Relaxed structures: amorphous SiO2/HfO2 with an oxide layer of 75% Mo and 25% Lu

Each slab has the added oxide between SiO2 below and HfO2 above. Learned potentials melted, quenched and relaxed it. DFT then relaxed only its middle, for up to 12 steps.

A slab (Hf24Lu2Mo6O117Si24), relaxed in r2SCAN:
173
Lattice="10.5 0 0 0 10.5 0 0 0 30" pbc="T T F"
O 4.412 6.795 5.051
O 7.144 5.593 5.153
O 6.762 8.245 5.191
O 9.366 8.758 5.2
O 7.743 0.365 5.385
O 1.712 7.989 5.382
O 9.973 4.476 5.634
O 1.966 5.513 5.587
Si 6.051 6.814 5.566
Si 2.872 6.86 5.772
Si 7.913 9.271 5.78
O 7.751 3.126 5.93
Si 8.308 4.665 5.956
Si 0.274 8.526 6.019
O 5.55 1.588 6.061
Si 7.18 1.645 6.26
Si 0.908 4.649 6.493
O 0.64 10.018 6.511
O 3.124 0.401 6.612
O 1.903 3.441 7.016
Si 4.538 0.977 7.179
O 5.881 6.712 7.178
O 10.245 7.582 7.219
O 3.268 7.054 7.35
O 8.402 5.485 7.354
O 7.734 9.245 7.429
Si 1.796 0.036 7.482
O 4.245 4.676 7.554
O 7.498 1.3 7.838
O 0.429 5.288 7.926
Si 4.544 6.226 7.936
Si 3.195 3.532 8.028
Si 9.655 6.299 8.004
O 5.365 10.351 8.029
O 4.045 2.17 8.137
O 1.057 1.199 8.376
Si 6.973 10.341 8.387
O 2.264 9.379 8.527
O 9.048 6.817 9.388
O 4.947 6.332 9.489
O 2.829 3.804 9.614
Si 0.414 1.035 9.854
O 6.691 4.142 9.913
O 6.925 9.994 9.97
Si 2.679 9.789 10.07
O 9.995 10.146 10.058
O 9.969 2.233 10.232
O 4.224 10.137 10.352
Si 5.844 5.36 10.486
O 1.81 0.572 10.654
Lu 7.864 2.585 10.718
Si 8.538 6.848 10.915
O 2.215 8.47 10.917
Si 5.684 0.022 11.001
Si 3.05 4.29 11.143
O 6.076 1.537 11.196
O 7.011 6.347 11.168
O 4.569 4.821 11.438
O 1.857 5.374 11.372
O 8.662 8.349 11.509
Si 9.496 9.71 11.53
O 9.739 6.052 11.663
Si 0.679 5.866 12.346
O 8.823 0.351 12.437
O 2.686 3.187 12.357
O 8.674 3.5 12.39
Si 1.762 8.562 12.453
O 0.398 9.506 12.527
O 5.563 9.717 12.459
O 1.244 7.186 13.077
O 3.859 1.023 13.185
O 3.021 9.067 13.31
Si 9.823 3.615 13.44
Si 4.356 9.965 13.503
O 0.349 4.847 13.552
O 0.342 2.358 13.661
Mo 2.512 2.054 13.85
Lu 10.082 0.365 14.127
O 7.176 7.735 14.495
O 1.727 0.634 14.595
O 8.875 3.752 14.848
O 4.714 9.883 15.067
O 3.322 2.761 15.228
O 9.55 9.052 15.25
O 6.231 2.449 15.495
O 3.006 5.837 15.714
Mo 8.371 7.83 15.667
O 8.809 1.175 15.825
Mo 7.93 2.683 15.915
O 9.233 6.211 15.861
O 5.053 7.539 16.591
O 0.489 4.249 16.813
O 5.23 4.472 16.763
Mo 4.232 5.96 16.851
Hf 4.684 2.396 17.01
Hf 4.56 9.563 16.998
O 1.025 7.106 17.204
O 5.901 0.579 17.314
Mo 10.394 5.746 17.302
O 7.695 8.119 17.316
O 3.359 0.86 17.463
O 8.008 3.445 17.496
O 3.01 3.568 17.971
O 2.904 8.971 18.043
O 3.549 6.209 18.533
O 9.003 5.783 18.577
O 5.695 2.581 18.785
Hf 1.953 0.298 18.877
O 5.578 9.11 18.927
O 0.701 2.177 19.011
O 0.548 9.248 18.985
O 0.949 5.615 19.146
O 6.244 5.858 19.054
Hf 6.644 0.629 19.24
Hf 1.921 7.542 19.161
Hf 7.174 7.709 19.264
Hf 7.087 3.953 19.411
Mo 2.248 3.415 19.558
O 8.097 9.664 19.612
O 8.087 1.924 19.713
O 3.011 1.955 20.035
O 2.772 10.056 20.432
Hf 9.94 5.734 20.529
Hf 4.713 5.838 20.539
Hf 9.851 2.329 20.576
O 8.692 4.143 20.637
O 3.15 4.542 20.598
O 8.657 7.371 20.568
O 3.366 7.45 20.633
Hf 9.816 9.169 20.571
Hf 4.478 9.188 20.707
O 5.767 0.326 20.976
O 0.157 0.498 21.011
O 0.688 3.888 20.996
O 5.934 4.233 21.028
O 0.651 7.525 20.955
O 5.92 7.554 21.027
O 4.672 2.258 22.717
O 9.926 2.256 22.693
O 4.671 5.757 22.716
O 9.925 5.755 22.693
O 4.671 9.256 22.717
O 9.924 9.255 22.693
O 1.954 2.249 22.902
O 7.199 2.259 22.901
O 1.953 5.751 22.9
O 7.198 5.756 22.901
O 1.954 9.252 22.903
O 7.196 9.257 22.903
Hf 0.84 0.501 23.181
Hf 6.084 0.508 23.198
Hf 0.839 4.001 23.178
Hf 6.084 4.006 23.199
Hf 0.839 7.502 23.178
Hf 6.084 7.505 23.198
Hf 3.419 2.25 24.3
Hf 8.676 2.256 24.281
Hf 3.418 5.751 24.298
Hf 8.676 5.755 24.28
Hf 3.419 9.251 24.3
Hf 8.675 9.255 24.281
O 9.967 0.505 24.649
O 9.97 4.003 24.649
O 9.968 7.506 24.648
O 2.271 0.5 24.721
O 4.714 0.504 24.673
O 7.528 0.509 24.716
O 2.271 4.001 24.716
O 4.715 4.004 24.674
O 7.53 4.008 24.717
O 2.271 7.5 24.716
O 4.715 7.502 24.673
O 7.529 7.505 24.715

A slab (Hf24Lu2Mo6O117Si24), relaxed in r2SCAN:
173
Lattice="10.5 0 0 0 10.5 0 0 0 30" pbc="T T F"
O 4.008 6.889 5.108
O 0.987 2.714 5.246
O 1.86 5.415 5.235
O 1.375 8.033 5.292
O 0.278 0.039 5.439
O 5.607 4.732 5.479
O 6.736 7.254 5.493
O 9.162 8.438 5.646
Si 2.464 6.873 5.705
O 5.872 1.86 5.829
Si 5.41 6.345 5.802
Si 0.933 4.253 5.868
Si 0.179 8.973 5.945
O 9.908 4.815 5.973
Si 1.073 1.298 6.098
O 6.916 9.828 6.092
O 2.594 0.757 6.319
Si 6.163 3.413 6.296
O 7.766 3.491 6.314
Si 7.649 8.38 6.284
Si 6.219 0.589 6.826
Si 8.824 4.387 7.114
O 2.664 7.051 7.325
O 1.383 4.031 7.397
O 5.21 6.527 7.401
O 4.829 0.07 7.522
O 0.377 8.959 7.544
O 0.527 1.597 7.628
Si 3.307 0.58 7.774
O 5.564 3.476 7.796
O 8.032 5.595 7.794
O 7.292 1.156 7.938
O 7.77 8.082 7.894
Si 3.836 6.4 8.252
O 3.392 2.081 8.397
Si 0.557 3.048 8.376
O 9.531 3.603 8.354
O 3.46 4.846 8.375
Si 4.21 3.451 8.66
O 2.446 10.055 8.736
Si 7.768 6.793 8.853
Si 1.085 9.278 8.942
Si 7.187 0.695 9.516
O 9.106 6.968 9.687
O 3.971 7.092 9.676
O 1.092 7.91 9.816
O 8.315 10.07 9.766
O 1.031 3.406 9.89
O 6.533 6.718 9.905
O 0.341 10.376 9.861
O 5.863 0.047 10.216
O 4.969 3.358 10.163
O 7.463 2.1 10.262
Si 10.336 7.271 10.624
Si 5.171 6.976 10.773
Si 9.569 10.108 10.754
Si 6.392 3.164 10.971
O 0.224 5.865 11.242
Si 0.886 4.349 11.265
O 7.437 4.249 11.449
O 2.406 4.783 11.607
O 5.143 8.379 11.567
O 9.76 8.6 11.554
Si 5.627 9.93 11.745
O 4.839 5.719 11.764
O 9.372 0.65 11.933
O 0.047 3.514 12.316
O 4.484 0.403 12.435
O 6.203 2.268 12.396
Lu 8.666 2.738 12.516
Si 3.719 4.779 12.501
O 6.953 9.865 12.661
O 3.957 3.212 12.818
Si 4.803 1.853 13.158
Lu 8.834 9.682 13.448
O 3.542 5.503 13.977
O 0.731 9.878 14.114
O 9.404 1.252 14.367
O 7.791 3.541 14.37
O 0.706 5.938 14.573
O 4.713 1.663 14.752
Mo 0.463 0.762 15.106
O 1.868 1.849 15.13
O 8.835 8.818 15.42
Mo 3.847 5.542 15.798
Mo 8.089 3.875 16.066
O 4.063 8.369 16.076
O 9.014 5.489 16.187
Mo 0.374 5.843 16.22
O 5.391 6.147 16.153
O 3.846 3.865 16.343
Hf 3.646 1.817 16.464
O 9.221 2.741 16.612
O 0.008 0.092 16.739
O 2.497 6.317 16.678
O 2.608 0.051 16.879
O 0.936 4.295 16.896
O 6.644 3.713 17.072
O 0.218 7.493 17.052
Mo 8.954 9.117 17.163
O 4.963 0.346 17.257
O 7.824 10.396 17.448
Mo 3.924 9.243 17.496
O 2.195 2.243 17.946
O 7.998 7.859 17.911
O 2.448 8.819 18.546
Hf 1.316 0.448 18.587
O 5.424 8.813 18.592
O 4.99 2.259 18.81
O 10.227 9.237 18.812
O -0.001 5.527 18.942
O 5.164 5.456 18.903
Hf 6.255 0.534 19.005
O 10.448 1.974 19.006
O 7.576 2.058 19.015
Hf 1.09 3.678 18.993
O 7.69 5.434 18.973
Hf 0.997 7.355 19.055
Hf 6.494 3.778 19.252
Hf 6.431 7.056 19.272
O 2.506 6.405 19.713
O 2.525 0.653 20.074
O 2.722 3.744 20.168
O 7.844 10.472 20.251
Hf 9.056 1.93 20.482
Hf 3.869 2.003 20.518
Hf 3.974 5.464 20.53
Hf 9.088 5.453 20.472
O 7.993 7.359 20.561
Hf 9.157 9.083 20.614
O 5.323 0.562 20.783
O 7.968 3.748 20.761
O 10.475 3.751 20.846
O 5.304 7.032 20.925
O 0.058 7.385 20.854
O 10.339 0.272 20.997
O 5.235 3.754 20.96
O 4.068 2.019 22.613
O 9.318 2.022 22.602
O 4.068 5.518 22.613
O 9.322 5.524 22.599
O 4.064 9.026 22.614
O 9.318 9.033 22.599
O 1.35 2.023 22.805
O 6.596 2.02 22.807
O 1.35 5.52 22.801
O 6.596 5.523 22.8
O 1.347 9.024 22.806
O 6.594 9.023 22.801
Hf 0.233 0.275 23.087
Hf 5.479 0.272 23.097
Hf 0.235 3.771 23.084
Hf 5.483 3.771 23.094
Hf 0.237 7.272 23.083
Hf 5.481 7.272 23.094
Hf 2.819 2.02 24.199
Hf 8.073 2.021 24.19
Hf 2.819 5.518 24.197
Hf 8.072 5.523 24.184
Hf 2.818 9.021 24.2
Hf 8.071 9.023 24.186
O 1.672 0.273 24.62
O 4.115 0.271 24.575
O 6.926 0.27 24.619
O 9.367 0.275 24.562
O 1.671 3.772 24.621
O 4.116 3.767 24.57
O 6.927 3.775 24.615
O 9.366 3.773 24.555
O 1.674 7.269 24.615
O 4.117 7.27 24.57
O 6.928 7.274 24.613
O 9.369 7.275 24.552

A slab (Hf24Lu2Mo6O117Si24), relaxed in r2SCAN:
173
Lattice="10.5 0 0 0 10.5 0 0 0 31" pbc="T T F"
O 7.545 0.778 5.482
O 10.329 0.141 5.598
O 1.851 8.677 5.71
O 4.796 1.503 5.826
O 2.401 5.958 5.928
O 2.276 0.732 5.976
O 6.737 3.185 5.994
Si 8.825 0.057 6.211
Si 6.364 1.635 6.239
O 4.416 7.71 6.211
O 8.548 8.969 6.206
Si 1.202 10.078 6.303
O 6.147 5.694 6.406
Si 2.773 7.508 6.364
O 2.776 3.269 6.486
Si 3.366 1.736 6.593
O 0.393 4.509 6.942
Si 2.027 4.667 6.896
Si 6.69 4.343 7.107
O 9.346 6.672 7.147
Si 5.548 6.995 7.168
Si 8.456 7.984 7.471
O 8.212 4.478 7.649
O 8.913 0.657 7.743
O 6.854 7.806 7.68
O 6.475 1.238 7.821
Si 9.656 5.201 7.758
O 0.888 9.844 7.894
O 2.497 7.604 7.963
O 3.584 1.217 8.109
O 5.593 3.934 8.249
O 2.55 5.073 8.384
O 4.798 6.534 8.528
Si 7.773 1.135 8.805
O 9.142 8.653 8.776
Si 3.217 6.475 8.874
Si 0.05 9.358 9.196
O 10.115 5.268 9.305
O 8.242 2.537 9.472
Si 3.93 1.073 9.655
Si 5.309 3.697 9.83
O 7.415 0.202 10.079
O 5.133 2.094 10.053
O 0.844 8.27 10.127
O 10.292 0.096 10.226
O 4.374 10.106 10.222
O 2.569 1.467 10.448
O 3.034 6.827 10.413
O 3.943 4.275 10.464
O 6.619 4.319 10.57
Si 7.861 3.309 10.863
Si 10.36 5.029 10.879
O 1.367 4.514 11.205
O 9.199 4.026 11.407
O 10.164 6.452 11.621
Si 7.317 0.624 11.668
Si 2.9 4.283 11.722
Si 0.521 7.806 11.658
Si 4.583 9.829 11.834
Si 10.226 0.073 11.863
O 7.199 2.231 11.863
Si 3.305 7.057 11.979
Si 2.432 1.411 12.071
O 4.388 8.237 12.17
O 6.071 10.294 12.275
O 8.746 0.386 12.372
O 0.891 1.056 12.43
O 10.407 9.069 12.399
O 3.445 0.235 12.583
O 2.883 2.899 12.572
O 3.464 5.561 12.61
O 1.862 7.542 12.598
O 9.805 7.236 14.422
O 9.127 3.914 14.578
O 7.567 1.554 14.746
Lu 1.303 7.454 15.064
O 3.432 8.177 15.099
O 10.408 1.548 15.242
O 6.964 5.91 15.224
O 4.966 3.949 15.399
Hf 9.095 5.813 15.404
O 0.81 9.504 15.409
Mo 8.768 2.412 15.533
O 2.717 0.869 15.623
O 0.63 5.525 15.88
O 5.929 8.972 15.879
Mo 1.193 0.507 16.218
Mo 5.985 4.888 16.334
Mo 4.551 8.219 16.459
O 7.612 3.876 16.636
O 4.939 6.48 16.817
O 8.845 1.801 17.283
O 1.771 7.498 17.282
O 9.125 6.193 17.422
O 1.14 2.21 17.556
O 3.848 2.434 17.672
O 9.146 9.115 17.718
Hf 0.633 5.831 17.862
O 1.385 10.218 17.924
O 3.996 9.075 18.033
O 2.349 4.614 18.083
O 5.836 4.537 18.276
Mo 2.566 2.946 18.602
O 6.637 8.922 18.64
Lu 8.102 4.715 18.674
O 10.21 4.244 18.773
Hf 9.944 2.254 18.888
Hf 2.019 8.653 18.926
Mo 8.296 9.503 19.121
O 9.591 0.381 19.628
O 0.816 6.966 19.62
O 4.029 0.95 19.847
O 7.03 0.439 19.898
Hf 5.19 9.828 19.875
O 8.292 2.919 19.986
O 3.969 6.291 20.045
O 1.111 2.046 20.075
O 7.098 5.871 20.101
Hf 5.228 4.815 20.2
O 3.457 3.507 20.262
O 8.684 8.345 20.492
O 3.406 8.883 20.466
O 0.855 9.216 20.764
Hf 0.468 0.582 21.312
O 5.78 3.149 21.312
O 5.819 8.453 21.285
Hf 7.342 1.781 21.364
Hf 3.993 1.921 21.522
Hf 0.359 7.39 21.505
Hf 7.334 7.107 21.589
Hf 3.98 7.386 21.653
O 5.581 0.685 21.979
O 9.2 6.352 22.032
O 2.291 0.872 22.087
O 9.11 0.929 22.067
O 5.572 5.991 22.057
O 2.102 6.654 22.074
O 0.399 4.351 23.661
O 3.9 4.351 23.658
O 7.402 4.353 23.656
O 0.392 9.602 23.654
O 3.901 9.601 23.654
O 7.411 9.603 23.654
O 0.399 1.63 23.848
O 3.9 1.626 23.849
O 7.402 1.629 23.845
O 0.397 6.877 23.85
O 7.399 6.879 23.845
O 3.898 6.876 23.85
Hf 2.147 0.515 24.137
Hf 5.652 0.514 24.135
Hf 9.15 0.51 24.139
Hf 2.146 5.762 24.143
Hf 5.649 5.763 24.14
Hf 9.147 5.76 24.141
Hf 0.399 3.095 25.243
Hf 3.9 3.098 25.24
Hf 7.402 3.096 25.239
Hf 0.396 8.349 25.238
Hf 3.899 8.348 25.237
Hf 7.401 8.348 25.236
O 2.149 4.391 25.616
O 5.651 4.39 25.611
O 9.145 4.388 25.615
O 2.145 9.642 25.605
O 5.652 9.641 25.605
O 9.15 9.64 25.616
O 2.149 1.949 25.664
O 5.651 1.949 25.663
O 9.149 1.945 25.666
O 2.148 7.202 25.665
O 5.649 7.201 25.664
O 9.146 7.197 25.666

A slab (Hf24Lu2Mo6O117Si24), relaxed in r2SCAN:
173
Lattice="10.5 0 0 0 10.5 0 0 0 30" pbc="T T F"
O 3.939 5.173 5.083
O 6.318 6.711 5.06
O 8.316 8.392 5.239
O 1.421 1.264 5.314
O 9.181 1.003 5.38
O 1.202 4.577 5.378
O 3.978 0.631 5.515
O 5.67 9.144 5.547
O 0.269 9.429 5.515
O 8.992 4.563 5.577
O 10.44 6.802 5.586
O 6.534 1.057 5.739
Si 5.37 5.598 5.752
Si 6.825 8.054 5.821
Si 0.126 0.5 5.897
O 6.305 4.277 5.908
Si 9.786 8.22 5.945
Si 2.709 4.539 5.971
Si 10.389 5.257 6.059
Si 5.329 0.082 6.189
Si 2.78 1.459 6.183
O 3.137 3.019 6.268
Si 7.97 1.132 6.462
Si 7.769 4.099 6.567
O 8.038 2.604 7.097
O 4.993 6.322 7.152
O 2.613 5.385 7.355
O 0.086 0.824 7.51
O 7.034 8.044 7.45
O 9.595 8.329 7.56
O 8.042 10.459 7.573
O 2.591 0.856 7.684
O 10.423 5.112 7.694
O 5.168 0.045 7.812
O 7.86 4.992 7.916
Si 8.206 8.943 8.139
Si 3.793 6.082 8.195
Si 1.27 0.757 8.611
Si 9.235 4.966 8.786
O 5.237 2.492 9.029
O 3.486 7.397 9.101
Si 5.155 0.958 9.167
O 4.21 4.942 9.283
O 1.326 2.097 9.538
O 9.48 3.656 9.723
O 8.002 8.838 9.737
O 1.376 10.036 9.676
O 9.084 6.197 9.865
O 3.855 0.39 9.998
O 6.323 0.269 10.117
Si 3.989 7.607 10.647
O 5.521 8.183 10.643
Si 6.697 9.302 10.569
Si 2.638 10.213 10.706
Si 4.029 4.61 10.834
Si 1.685 2.418 11.067
O 2.714 3.665 11.192
Si 9.488 3.508 11.34
O 3.046 8.772 11.31
Si 8.774 6.142 11.467
O 3.864 6.172 11.455
O 5.284 3.893 11.574
O 2.206 0.976 11.793
O 0.252 2.618 11.828
O 7.986 3.023 11.797
O 7.265 5.553 11.786
O 9.761 4.956 12.032
O 7.192 9.517 12.148
Si 6.766 4.059 12.172
O 8.989 7.468 12.3
O 1.503 7.243 12.843
O 0.336 10.028 12.834
O 6.563 3.822 13.809
Lu 10.028 8.319 13.789
Mo 6.619 9.892 13.809
O 3.144 10.122 13.824
Mo 1.599 0.265 13.888
O 5.951 0.96 13.867
O 5.403 8.818 14.212
O 2.35 4.586 14.298
Mo 1.903 6.317 14.251
O 1.535 1.879 14.705
O 8.168 9.471 14.939
O 0.288 6.585 15.002
O 2.974 7.204 15.339
O 0.902 9.716 15.296
Mo 6.016 3.062 15.404
O 4.293 2.724 15.584
O 8.096 6.216 15.589
O 6.944 1.806 16.047
Hf 2.162 3.31 16.041
O 5.27 6.738 16.018
O 0.576 4.214 16.563
O 6.386 4.394 16.562
Si 8.28 9.125 16.566
O 9.644 8.289 16.695
Mo 6.825 6.332 16.774
Lu 10.097 5.999 17.023
O 3.291 4.82 17.091
O 7.052 8.252 17.098
Hf 1.041 9.155 17.224
O 8.396 0.046 17.38
Hf 3.624 6.705 17.355
O 1.649 7.331 17.494
O 2.589 10.148 17.806
O 2.516 2.467 17.977
O 8.145 5.95 18.174
O 5.429 6.19 18.387
O 10.075 2.015 18.791
O 10.442 9.797 18.842
O 5.012 9.777 18.867
Hf 3.679 0.774 19.026
O 4.847 2.558 18.975
Hf 3.372 4.005 18.998
Mo 8.829 0.661 19.074
O -0.001 5.912 19.135
O 3.183 6.059 19.418
O 7.572 1.915 19.475
O 7.912 9.932 20.032
Hf 8.634 6.007 20.158
O 1.857 4.069 20.322
O 7.084 7.37 20.345
O 2.079 0.88 20.359
O 7.035 4.637 20.432
Hf 5.444 6.12 20.386
Hf 0.463 2.656 20.472
Hf 6.095 2.784 20.524
Hf 1.316 6.277 20.517
O 1.968 8.131 20.452
Hf 6.001 9.314 20.462
Hf 0.933 9.731 20.576
O 4.989 0.797 20.925
O 4.558 4.238 20.897
O 9.906 0.81 20.971
O 9.742 4.21 20.992
O 9.896 7.508 21.013
O 4.66 7.859 21.028
O 0.604 2.515 22.608
O 5.855 2.516 22.61
O 0.605 6.025 22.605
O 5.855 6.021 22.609
O 0.606 9.523 22.607
O 5.855 9.522 22.609
O 3.327 2.526 22.803
O 8.577 2.527 22.803
O 3.328 6.025 22.804
O 8.576 6.025 22.802
O 3.327 9.524 22.802
O 8.579 9.524 22.803
Hf 4.443 0.775 23.092
Hf 9.693 0.775 23.09
Hf 4.442 4.276 23.096
Hf 9.69 4.277 23.092
Hf 4.442 7.776 23.093
Hf 9.693 7.775 23.09
Hf 1.857 2.522 24.192
Hf 7.107 2.523 24.194
Hf 1.856 6.024 24.192
Hf 7.107 6.024 24.194
Hf 1.857 9.524 24.192
Hf 7.109 9.523 24.193
O 0.563 0.775 24.564
O 3.004 0.774 24.616
O 5.814 0.775 24.565
O 8.255 0.774 24.616
O 0.564 4.276 24.561
O 3.004 4.274 24.62
O 5.814 4.274 24.567
O 8.255 4.276 24.619
O 0.563 7.776 24.564
O 3.004 7.774 24.617
O 5.814 7.778 24.565
O 8.256 7.773 24.618

A slab (Hf24Lu2Mo6O117Si24), relaxed in r2SCAN:
173
Lattice="10.5 0 0 0 10.5 0 0 0 31" pbc="T T F"
O 1.486 5.811 5.469
O 2.027 2.975 5.724
O 1.448 0.438 5.762
O 0.643 8.482 5.825
O 9.312 0.175 6.143
O 3.98 1.221 6.14
O 10.128 4.132 6.221
Si 1.259 4.335 6.182
O 6.756 0.891 6.305
Si 1.515 7.2 6.378
O 5.111 9.277 6.386
Si 0.287 9.986 6.384
Si 2.407 1.551 6.458
O 3.102 7.544 6.591
Si 5.26 0.381 6.711
Si 8.188 0.898 7.117
Si 4.492 8.036 7.269
O 8.543 2.497 7.444
O 7.865 5.227 7.398
Si 9.067 4.085 7.477
O 5.612 6.841 7.465
O 1.867 4.511 7.685
O 0.76 6.857 7.784
O 0.387 9.993 8.008
O 2.063 1.444 8.088
O 5.217 0.581 8.311
Si 6.961 6.324 8.264
O 8.077 10.421 8.463
Si 0.943 5.465 8.605
O 10.018 4.666 8.728
O 7.754 7.709 8.696
O 4.125 8.691 8.726
Si 0.948 0.635 9.009
Si 7.71 9.167 9.387
Si 4.861 9.972 9.419
O 3.811 3.731 9.473
O 10.396 1.707 9.64
O 6.977 5.51 9.729
O 1.657 5.833 9.967
O 6.244 9.368 10.009
O 1.484 10.22 10.219
O 8.797 9.257 10.55
O 4.177 0.11 10.735
O 8.46 3.339 10.687
Si 9.881 2.54 10.947
Si 7.975 4.906 10.889
Mo 4.123 3.715 11.122
O 9.399 5.722 11.124
O 5.738 3.257 11.192
Si 2.367 6.374 11.298
O 2.466 7.977 11.3
O 0.468 3.667 11.37
O 3.761 5.597 11.513
Si 1.556 9.303 11.542
O 3.072 2.256 11.715
Si 3.561 0.749 12.093
Si 10.462 5.012 12.148
Si 9.004 8.929 12.096
O 9.808 1.538 12.214
O 0.134 8.82 12.152
O 7.262 5.176 12.347
O 1.338 5.88 12.474
O 8.074 7.671 12.478
O 2.359 10.264 12.584
O 8.47 10.062 13.117
Si 7.257 6.529 13.227
O 4.562 0.913 13.36
O 4.485 4.003 13.547
Si 9.37 0.829 13.596
O 9.93 4.784 13.623
O 5.677 6.765 13.576
O 0.116 0.141 14.403
O 8.507 1.808 14.545
Mo 4.733 5.415 14.513
O 0.569 7.633 14.596
O 7.93 6.491 14.742
Lu 1.041 5.318 14.891
Si 4.57 1.029 14.965
O 3.14 5.951 15.062
Mo 0.866 9.17 15.346
O 5.889 1.908 15.476
O 2.56 9.209 15.538
O 5.03 10.045 15.496
O 1.355 3.395 15.56
O 3.26 1.572 15.689
O 5.831 4.992 15.781
O 8.398 3.823 16.022
Mo 7.555 2.037 16.207
Mo 8.356 5.582 16.262
Si 1.938 2.231 16.495
O 10.043 5.883 16.474
O 8.271 0.563 16.817
O 0.886 1.058 16.93
O 4.75 7.547 16.907
O 0.118 8.882 16.931
Mo 4.665 9.219 17.103
O 7.63 6.209 17.736
O 7.201 2.686 17.816
O 2.441 2.868 17.91
O 3.214 9.8 17.989
Lu 10.035 0.026 18.126
O 6.075 9.713 18.061
O 8.978 8.798 19.456
O 8.724 1.158 19.625
O 6.161 4.541 19.661
O 1.018 4.842 19.673
O 6.173 1.187 19.778
Hf 2.335 3.136 19.82
O 8.712 4.548 19.752
O 3.502 4.792 19.823
O 3.641 7.977 19.831
O 3.319 1.212 19.93
Hf 7.318 6.147 19.879
O 6.474 7.991 19.876
Hf 2.518 9.797 19.895
Hf 7.22 9.887 19.868
Hf 7.34 2.869 19.974
O 1.119 8.234 20.018
O 0.71 0.25 20.069
Hf 2.181 6.443 20.273
O 0.691 2.81 21.093
Hf 9.917 8.14 21.144
Hf 10.126 4.632 21.16
Hf 4.798 1.189 21.295
Hf 9.921 1.227 21.274
Hf 4.847 4.589 21.311
Hf 4.972 8.029 21.327
O 6.01 6.253 21.534
O 8.667 6.523 21.458
O 5.949 9.87 21.467
O 5.997 2.891 21.559
O 0.662 6.385 21.614
O 8.679 2.861 21.696
O 3.456 2.965 21.733
O 3.406 9.831 21.727
O 8.84 9.905 21.739
O 3.462 6.385 21.825
O 4.606 1.143 23.401
O 9.852 1.152 23.389
O 4.61 4.645 23.399
O 9.854 4.649 23.393
O 4.61 8.137 23.404
O 9.857 8.146 23.394
O 2.079 1.138 23.585
O 7.325 1.153 23.593
O 2.079 4.637 23.587
O 7.327 4.654 23.598
O 2.083 8.136 23.592
O 7.328 8.149 23.596
Hf 3.195 2.889 23.878
Hf 8.441 2.902 23.878
Hf 3.197 6.385 23.882
Hf 8.443 6.401 23.882
Hf 3.196 9.889 23.883
Hf 8.44 9.901 23.876
Hf 0.605 1.14 24.973
Hf 5.857 1.147 24.987
Hf 0.607 4.638 24.977
Hf 5.856 4.647 24.989
Hf 0.608 8.138 24.978
Hf 5.858 8.145 24.991
O 9.813 2.897 25.349
O 9.81 9.901 25.347
O 1.755 2.886 25.4
O 4.563 2.897 25.356
O 7.005 2.899 25.409
O 1.752 6.385 25.401
O 4.56 6.389 25.364
O 7.005 6.401 25.415
O 9.811 6.396 25.355
O 1.75 9.887 25.401
O 4.559 9.895 25.362
O 7.002 9.899 25.406
